Relaxed structures from a DFT study of the aqueous cleavage of the Si-N bond of Si(NHSiH3)(NH2)2-NHSiH3 (a cluster model of silicon nitride) by HF with H3O⁺; 3 further explicit waters, its parts already together

They can include metastable forms and fragments. Learned potentials proposed many of the starting structures.

The reactants' complex (1 F, 22 H, 4 N, 4 O and 3 Si atoms, charge +1, singlet), relaxed in B3LYP-D4 in a continuum of water:
34
pbc="F F F"
N 0.99 -0.399 0.902
Si 0.283 -0.413 -0.766
N -1.297 0.396 -0.461
N 1.125 0.554 -1.852
Si 2.541 0.212 -2.82
N 0.147 -2.033 -1.194
Si 0.007 -2.801 -2.759
F -2.514 -0.464 1.668
O -1.741 1.324 3.384
O 0.538 2.06 2.174
O -0.645 -2.124 2.348
O -0.551 3.089 -0.103
H 0.489 -1.082 1.538
H 0.927 0.54 1.375
H -1.822 0.029 0.41
H -1.936 0.278 -1.258
H 0.81 1.529 -1.895
H 2.254 0.444 -4.255
H 2.886 -1.209 -2.592
H 3.67 1.081 -2.41
H 1.17 2.451 2.795
H 1.095 -3.79 -2.945
H 0.109 -1.734 -3.779
H -1.297 -3.496 -2.881
H -1.17 1.432 -0.331
H -2.1 0.654 2.736
H 0.069 -2.682 -0.404
H -1.443 -1.548 2.178
H -2.408 2.025 3.428
H -0.282 1.845 2.701
H -1.251 3.727 0.1
H -0.527 -2.13 3.31
H 1.983 -0.667 0.897
H -0.11 2.902 0.761

The products' complex (1 F, 22 H, 4 N, 4 O and 3 Si atoms, charge +1, singlet), relaxed in B3LYP-D4 in a continuum of water:
34
pbc="F F F"
N -1.044 -0.961 1.496
Si -0.475 0.794 0.855
N 0.178 2.574 0.472
N -1.957 1.021 0.012
Si -2.648 2.222 -1.038
N 1.797 -2.369 0.25
Si 1.027 -3.463 -0.872
F -0.372 1.208 2.447
O 0.884 0.189 0.144
O 0.659 3.12 -2.352
O 0.987 -2.224 3.197
O 0.99 0.407 -2.624
H -0.337 -1.401 2.114
H -1.24 -1.631 0.745
H -0.42 3.318 0.846
H 1.087 2.691 0.93
H -2.581 0.214 0.063
H -4.123 2.086 -0.961
H -2.249 3.581 -0.604
H -2.241 2.053 -2.457
H 1.663 -2.579 1.246
H 1.315 -2.982 -2.243
H 1.475 -4.877 -0.755
H -0.432 -3.411 -0.607
H 0.344 2.788 -0.532
H 1.165 -0.779 0.206
H 0.196 -0.027 -2.971
H 1.52 3.542 -2.489
H 0.802 2.168 -2.576
H 0.942 0.279 -1.648
H 0.666 -2.845 3.869
H 1.527 -1.587 3.69
H -1.903 -0.899 2.053
H 2.797 -2.222 0.092

An intermediate (1 F, 22 H, 4 N, 4 O and 3 Si atoms, charge +1, singlet), relaxed in B3LYP-D4 in a continuum of water:
34
pbc="F F F"
N -1.775 -0.266 -0.99
Si 0.021 -1.059 -0.885
N 0.616 0.381 -1.925
N 0.047 -0.819 0.815
Si 1.329 -1.262 1.896
N -0.493 -2.429 -1.784
Si 0.489 -3.77 -2.284
F 1.64 -1.63 -0.862
O -1.94 2.209 0.538
O -1.006 1.674 3.025
O 1.509 2.467 2.243
O 0.561 2.726 -0.339
H -2.461 -0.882 -0.54
H -2.109 -0.13 -1.95
H 0.037 0.563 -2.753
H 1.569 0.218 -2.266
H -0.759 -0.396 1.271
H 2.569 -0.469 1.686
H 0.845 -0.994 3.274
H 1.688 -2.699 1.803
H -1.475 -2.506 -2.042
H 1.1 -4.499 -1.145
H 1.58 -3.372 -3.208
H -0.412 -4.707 -3.005
H 2.232 1.823 2.271
H -1.861 0.649 -0.507
H -0.397 2.685 -0.082
H -2.676 2.839 0.53
H -1.3 2.248 3.748
H -1.719 2.048 1.493
H 1.29 2.571 1.286
H -0.067 1.933 2.851
H 0.686 3.58 -0.779
H 0.642 1.277 -1.381

An intermediate (1 F, 22 H, 4 N, 4 O and 3 Si atoms, charge +1, singlet), relaxed in B3LYP-D4 in a continuum of water:
34
pbc="F F F"
N -0.364 -1.749 0.163
Si 0.069 0.138 0.488
N 0.815 1.925 0.829
N -0.829 0.714 -0.972
Si -2.234 1.729 -0.939
N -1.271 0.335 1.642
Si -1.165 0.316 3.355
F 1.133 -0.403 1.721
O 1.581 -0.103 -0.648
O 1.278 -1.354 -2.927
O -1.447 -1.398 -2.788
O 3.838 -1.009 0.399
H -1.368 -1.875 0.007
H -0.122 -2.311 0.984
H 1.401 2.257 0.058
H 0.074 2.619 0.96
H -0.201 1.007 -1.724
H -3.401 0.996 -0.387
H -2.074 2.979 -0.143
H -2.542 2.122 -2.339
H -2.213 0.168 1.291
H -0.152 1.29 3.84
H -0.813 -1.002 3.959
H -2.49 0.703 3.914
H 1.395 1.952 1.673
H 2.423 -0.437 -0.218
H 3.798 -1.005 1.369
H 1.65 -2.249 -2.895
H 0.111 -2.177 -0.638
H 1.482 -0.581 -1.534
H 0.297 -1.476 -2.996
H -1.899 -1.011 -3.554
H -1.364 -0.657 -2.133
H 4.603 -0.453 0.181

An intermediate (1 F, 22 H, 4 N, 4 O and 3 Si atoms, charge +1, singlet), relaxed in B3LYP-D4 in a continuum of water:
34
pbc="F F F"
N 0.242 1.183 1.979
Si 0.195 -0.248 0.63
N -1.699 0.202 0.414
N 1.887 -0.741 0.902
Si 2.461 -1.749 2.173
N -0.131 -1.68 -0.702
Si 1.339 -2.359 -1.495
F -0.323 -1.334 1.849
O 0.518 0.893 -0.63
O -1.179 2.394 -2.033
O -1.655 3.194 0.615
O -1.992 -0.235 -2.571
H -0.306 2.012 1.716
H 1.207 1.498 2.113
H -1.892 1.201 0.583
H -2.285 -0.333 1.06
H 2.617 -0.187 0.456
H 1.934 -3.136 2.096
H 2.149 -1.246 3.541
H 3.944 -1.821 2.06
H -0.767 -1.328 -1.437
H 0.838 -3.108 -2.676
H 2.203 -1.259 -1.958
H 2.01 -3.299 -0.583
H -2.046 0.013 -0.537
H 1.445 1.016 -0.873
H -0.648 -2.44 -0.244
H -2.474 3.677 0.797
H -0.733 2.955 -2.685
H -0.459 1.885 -1.57
H -1.829 0.734 -2.595
H -1.595 3.133 -0.364
H -0.093 0.874 2.897
H -2.884 -0.362 -2.928

An intermediate (1 F, 22 H, 4 N, 4 O and 3 Si atoms, charge +1, singlet), relaxed in B3LYP-D4 in a continuum of water:
34
pbc="F F F"
N -0.764 -1.718 0.07
Si 0.137 -0.175 0.911
N 0.985 -1.583 2.116
N -0.543 0.986 -0.317
Si -1.9 1.999 0.035
N -1.222 -0.002 2.079
Si -1.164 0.75 3.619
F 1.086 0.961 1.769
O 1.547 -0.539 -0.16
O 1.413 -0.967 -2.576
O -1.062 -0.232 -2.772
O 3.087 0.608 -3.845
H -0.214 -2.146 -0.68
H -1.65 -1.431 -0.356
H 1.516 -2.291 1.603
H 1.648 -1.132 2.753
H 0.192 1.483 -0.825
H -3.156 1.214 0.136
H -1.798 2.872 1.234
H -2.06 2.92 -1.131
H -2.054 -0.571 1.931
H -0.883 2.209 3.572
H -0.137 0.165 4.533
H -2.488 0.566 4.274
H 0.306 -2.071 2.706
H 2.325 -0.007 0.06
H 2.7 1.471 -4.069
H 2.036 -0.356 -3.082
H -0.995 -2.472 0.724
H 1.509 -0.76 -1.508
H 0.458 -0.697 -2.8
H -1.251 0.462 -3.423
H -0.99 0.24 -1.888
H 3.385 0.243 -4.694
